Relaxed structures from a DFT study of the etch step (*Ge)2(*GeBr)GeBr → the surface without it + GeBr2(g) (GeBr2 leaving, with its neighbour's Br) on Ge(100)-(2×1), with one Br on each dimer atom

They can include metastable forms and reference structures, such as a clean host or a free molecule. Learned potentials proposed many of the starting structures, and made any amorphous part.

A slab (8 Br, 56 Ge and 16 H atoms), relaxed in r2SCAN+rVV10 with the first 32 atoms held:
80
Lattice="11.3135 0 0 0 11.3135 0 0 0 25" pbc="T T F"
H 3.677 0.849 6.007
H 9.331 0.846 6
H 4.808 1.98 6.007
H 10.467 1.982 6
H 0.846 3.674 6
H 6.505 3.677 6.007
H 1.982 4.811 6
H 7.637 4.808 6.007
H 3.674 6.503 6
H 9.334 6.505 6.007
H 4.811 7.639 6
H 10.465 7.637 6.007
H 0.849 9.334 6.007
H 6.503 9.331 6
H 1.98 10.465 6.007
H 7.639 10.467 6
Ge 2.828 0 6.937
Ge 8.485 0 6.937
Ge 0 2.828 6.937
Ge 5.657 2.828 6.937
Ge 2.828 5.657 6.937
Ge 8.485 5.657 6.937
Ge 0 8.485 6.937
Ge 5.657 8.485 6.937
Ge 1.414 1.414 8.352
Ge 7.071 1.414 8.352
Ge 4.243 4.243 8.352
Ge 9.899 4.243 8.352
Ge 1.414 7.071 8.352
Ge 7.071 7.071 8.352
Ge 4.243 9.899 8.352
Ge 9.899 9.899 8.352
Ge 11.294 0.02 9.758
Ge 2.809 2.848 9.758
Ge 8.505 2.809 9.758
Ge 0.02 5.637 9.758
Ge 5.637 5.676 9.758
Ge 2.848 8.465 9.758
Ge 8.465 8.505 9.758
Ge 5.676 11.294 9.758
Ge 4.242 1.414 11.093
Ge 7.071 4.243 11.093
Ge 9.899 7.071 11.093
Ge 1.414 9.899 11.093
Ge 9.899 1.414 11.244
Ge 1.414 4.243 11.244
Ge 4.243 7.071 11.244
Ge 7.071 9.899 11.244
Ge 2.828 0 12.466
Ge 5.657 2.828 12.466
Ge 8.485 5.657 12.466
Ge 0 8.485 12.466
Ge 8.485 0 12.698
Ge 0 2.828 12.698
Ge 2.828 5.657 12.698
Ge 5.657 8.485 12.698
Ge 1.478 1.351 14.008
Ge 7.007 1.478 14.008
Ge 4.306 4.179 14.008
Ge 9.835 4.306 14.008
Ge 7.135 7.007 14.008
Ge 1.351 7.135 14.008
Ge 9.963 9.836 14.008
Ge 4.179 9.963 14.009
Ge 5.134 0.523 15.262
Ge 3.351 2.306 15.262
Ge 7.962 3.351 15.262
Ge 6.18 5.134 15.262
Ge 10.791 6.18 15.261
Ge 9.008 7.963 15.262
Ge 2.305 9.008 15.262
Ge 0.523 10.791 15.262
Br 11.298 0.016 17.434
Br 2.811 2.842 17.435
Br 8.501 2.814 17.435
Br 0.014 5.642 17.435
Br 5.641 5.672 17.435
Br 2.842 8.47 17.435
Br 8.47 8.5 17.435
Br 5.672 11.299 17.435

A slab (8 Br, 56 Ge and 16 H atoms), relaxed in r2SCAN+rVV10 with the first 32 atoms held:
80
Lattice="11.3135 0 0 0 11.3135 0 0 0 27.5" pbc="T T F"
H 3.677 0.849 6.007
H 9.331 0.846 6
H 4.808 1.98 6.007
H 10.467 1.982 6
H 0.846 3.674 6
H 6.505 3.677 6.007
H 1.982 4.811 6
H 7.637 4.808 6.007
H 3.674 6.503 6
H 9.334 6.505 6.007
H 4.811 7.639 6
H 10.465 7.637 6.007
H 0.849 9.334 6.007
H 6.503 9.331 6
H 1.98 10.465 6.007
H 7.639 10.467 6
Ge 2.828 0 6.937
Ge 8.485 0 6.937
Ge 0 2.828 6.937
Ge 5.657 2.828 6.937
Ge 2.828 5.657 6.937
Ge 8.485 5.657 6.937
Ge 0 8.485 6.937
Ge 5.657 8.485 6.937
Ge 1.414 1.414 8.352
Ge 7.071 1.414 8.352
Ge 4.243 4.243 8.352
Ge 9.899 4.243 8.352
Ge 1.414 7.071 8.352
Ge 7.071 7.071 8.352
Ge 4.243 9.899 8.352
Ge 9.899 9.899 8.352
Ge 11.294 0.019 9.758
Ge 2.809 2.848 9.758
Ge 8.505 2.809 9.758
Ge 0.02 5.637 9.758
Ge 5.637 5.676 9.758
Ge 2.848 8.465 9.758
Ge 8.466 8.505 9.758
Ge 5.676 11.294 9.758
Ge 4.242 1.414 11.093
Ge 7.071 4.242 11.093
Ge 9.899 7.071 11.093
Ge 1.414 9.899 11.093
Ge 9.899 1.414 11.244
Ge 1.414 4.243 11.244
Ge 4.243 7.071 11.244
Ge 7.071 9.899 11.244
Ge 2.828 -0.001 12.466
Ge 5.656 2.828 12.466
Ge 8.485 5.657 12.466
Ge 0 8.485 12.466
Ge 8.485 0 12.698
Ge 0 2.829 12.698
Ge 2.829 5.657 12.698
Ge 5.656 8.485 12.698
Ge 1.479 1.351 14.008
Ge 7.007 1.478 14.009
Ge 4.306 4.179 14.009
Ge 9.836 4.306 14.009
Ge 7.134 7.007 14.009
Ge 1.351 7.135 14.009
Ge 9.963 9.836 14.008
Ge 4.178 9.963 14.009
Ge 5.134 0.522 15.262
Ge 3.352 2.305 15.262
Ge 7.962 3.352 15.262
Ge 6.179 5.134 15.262
Ge 10.791 6.179 15.262
Ge 9.008 7.962 15.262
Ge 2.305 9.008 15.263
Ge 0.523 10.791 15.262
Br 11.296 0.017 17.434
Br 2.813 2.841 17.436
Br 8.498 2.814 17.436
Br 0.017 5.64 17.435
Br 5.639 5.672 17.435
Br 2.842 8.471 17.437
Br 8.47 8.498 17.436
Br 5.673 11.296 17.434

A slab (6 Br, 55 Ge and 16 H atoms), relaxed in r2SCAN+rVV10 with the first 32 atoms held:
77
Lattice="11.3135 0 0 0 11.3135 0 0 0 27.5" pbc="T T F"
H 3.677 0.849 6.007
H 9.331 0.846 6
H 4.808 1.98 6.007
H 10.467 1.982 6
H 0.846 3.674 6
H 6.505 3.677 6.007
H 1.982 4.811 6
H 7.637 4.808 6.007
H 3.674 6.503 6
H 9.334 6.505 6.007
H 4.811 7.639 6
H 10.465 7.637 6.007
H 0.849 9.334 6.007
H 6.503 9.331 6
H 1.98 10.465 6.007
H 7.639 10.467 6
Ge 2.828 0 6.937
Ge 8.485 0 6.937
Ge 0 2.828 6.937
Ge 5.657 2.828 6.937
Ge 2.828 5.657 6.937
Ge 8.485 5.657 6.937
Ge 0 8.485 6.937
Ge 5.657 8.485 6.937
Ge 1.414 1.414 8.352
Ge 7.071 1.414 8.352
Ge 4.243 4.243 8.352
Ge 9.899 4.243 8.352
Ge 1.414 7.071 8.352
Ge 7.071 7.071 8.352
Ge 4.243 9.899 8.352
Ge 9.899 9.899 8.352
Ge 8.527 2.786 9.738
Ge 2.825 8.488 9.749
Ge 11.298 0.015 9.751
Ge 2.82 2.851 9.766
Ge 0.014 5.64 9.776
Ge 5.623 5.69 9.755
Ge 8.463 8.494 9.766
Ge 5.674 11.299 9.776
Ge 7.089 4.225 11.023
Ge 4.262 1.444 11.132
Ge 9.869 7.051 11.132
Ge 1.401 9.913 11.115
Ge 9.92 1.394 11.234
Ge 4.207 7.107 11.219
Ge 1.437 4.249 11.255
Ge 7.065 9.877 11.255
Ge 2.831 0.027 12.483
Ge 5.713 2.906 12.488
Ge 8.408 5.6 12.488
Ge 11.287 8.483 12.484
Ge 0.011 2.829 12.679
Ge 2.857 5.686 12.71
Ge 5.629 8.457 12.71
Ge 8.484 11.302 12.679
Ge 1.541 1.438 14.025
Ge 7.136 1.552 14.014
Ge 9.763 4.178 14.014
Ge 4.61 4.491 14.024
Ge 6.823 6.704 14.023
Ge 1.327 7.133 14.025
Ge 9.877 9.773 14.025
Ge 4.181 9.988 14.024
Ge 5.216 0.589 15.19
Ge 3.534 2.493 15.237
Ge 10.725 6.098 15.19
Ge 8.822 7.781 15.237
Ge 2.282 9.033 15.27
Ge 0.488 10.826 15.261
Ge 7.833 3.48 15.4
Br 5.823 0.096 17.372
Br 11.204 0.112 17.414
Br 2.959 2.887 17.441
Br 11.219 5.49 17.372
Br 8.427 8.356 17.44
Br 2.858 8.458 17.432

A slab (6 Br, 55 Ge and 16 H atoms), relaxed in r2SCAN+rVV10 with the first 32 atoms held:
77
Lattice="11.3135 0 0 0 11.3135 0 0 0 27.5" pbc="T T F"
H 3.677 0.849 6.007
H 9.331 0.846 6
H 4.808 1.98 6.007
H 10.467 1.982 6
H 0.846 3.674 6
H 6.505 3.677 6.007
H 1.982 4.811 6
H 7.637 4.808 6.007
H 3.674 6.503 6
H 9.334 6.505 6.007
H 4.811 7.639 6
H 10.465 7.637 6.007
H 0.849 9.334 6.007
H 6.503 9.331 6
H 1.98 10.465 6.007
H 7.639 10.467 6
Ge 2.828 0 6.937
Ge 8.485 0 6.937
Ge 0 2.828 6.937
Ge 5.657 2.828 6.937
Ge 2.828 5.657 6.937
Ge 8.485 5.657 6.937
Ge 0 8.485 6.937
Ge 5.657 8.485 6.937
Ge 1.414 1.414 8.352
Ge 7.071 1.414 8.352
Ge 4.243 4.243 8.352
Ge 9.899 4.243 8.352
Ge 1.414 7.071 8.352
Ge 7.071 7.071 8.352
Ge 4.243 9.899 8.352
Ge 9.899 9.899 8.352
Ge 5.615 5.699 9.738
Ge 0.003 11.311 9.749
Ge 2.814 2.845 9.776
Ge 8.518 2.796 9.754
Ge 0.009 5.635 9.767
Ge 2.843 8.47 9.751
Ge 8.468 8.499 9.776
Ge 5.679 11.305 9.767
Ge 7.053 4.261 11.023
Ge 4.273 1.434 11.132
Ge 9.879 7.041 11.132
Ge 1.428 9.886 11.115
Ge 9.935 1.379 11.218
Ge 4.222 7.092 11.234
Ge 1.393 4.236 11.254
Ge 7.077 9.921 11.255
Ge 2.856 0.002 12.485
Ge 5.733 2.885 12.488
Ge 8.43 5.58 12.487
Ge 11.312 8.458 12.484
Ge 8.514 0.028 12.709
Ge 11.286 2.801 12.71
Ge 2.818 5.656 12.679
Ge 5.658 8.496 12.679
Ge 1.502 1.352 14.025
Ge 7.318 1.779 14.023
Ge 9.534 3.996 14.023
Ge 4.379 4.308 14.015
Ge 7.006 6.933 14.014
Ge 1.288 7.047 14.026
Ge 9.961 9.811 14.025
Ge 4.266 10.025 14.026
Ge 5.319 0.705 15.24
Ge 3.417 2.388 15.191
Ge 10.608 5.993 15.239
Ge 8.926 7.896 15.19
Ge 2.341 8.972 15.26
Ge 0.547 10.766 15.271
Ge 6.305 5.008 15.403
Br 11.284 0.028 17.432
Br 5.717 0.131 17.443
Br 2.922 2.995 17.373
Br 11.183 5.596 17.442
Br 2.936 8.377 17.415
Br 8.317 8.392 17.372

A molecule (2 Br and 1 Ge atoms), relaxed in r2SCAN+rVV10:
3
pbc="F F F"
Ge -0.008 0.744 -0.65
Br 0.179 0.813 1.678
Br -0.171 -1.557 -1.028
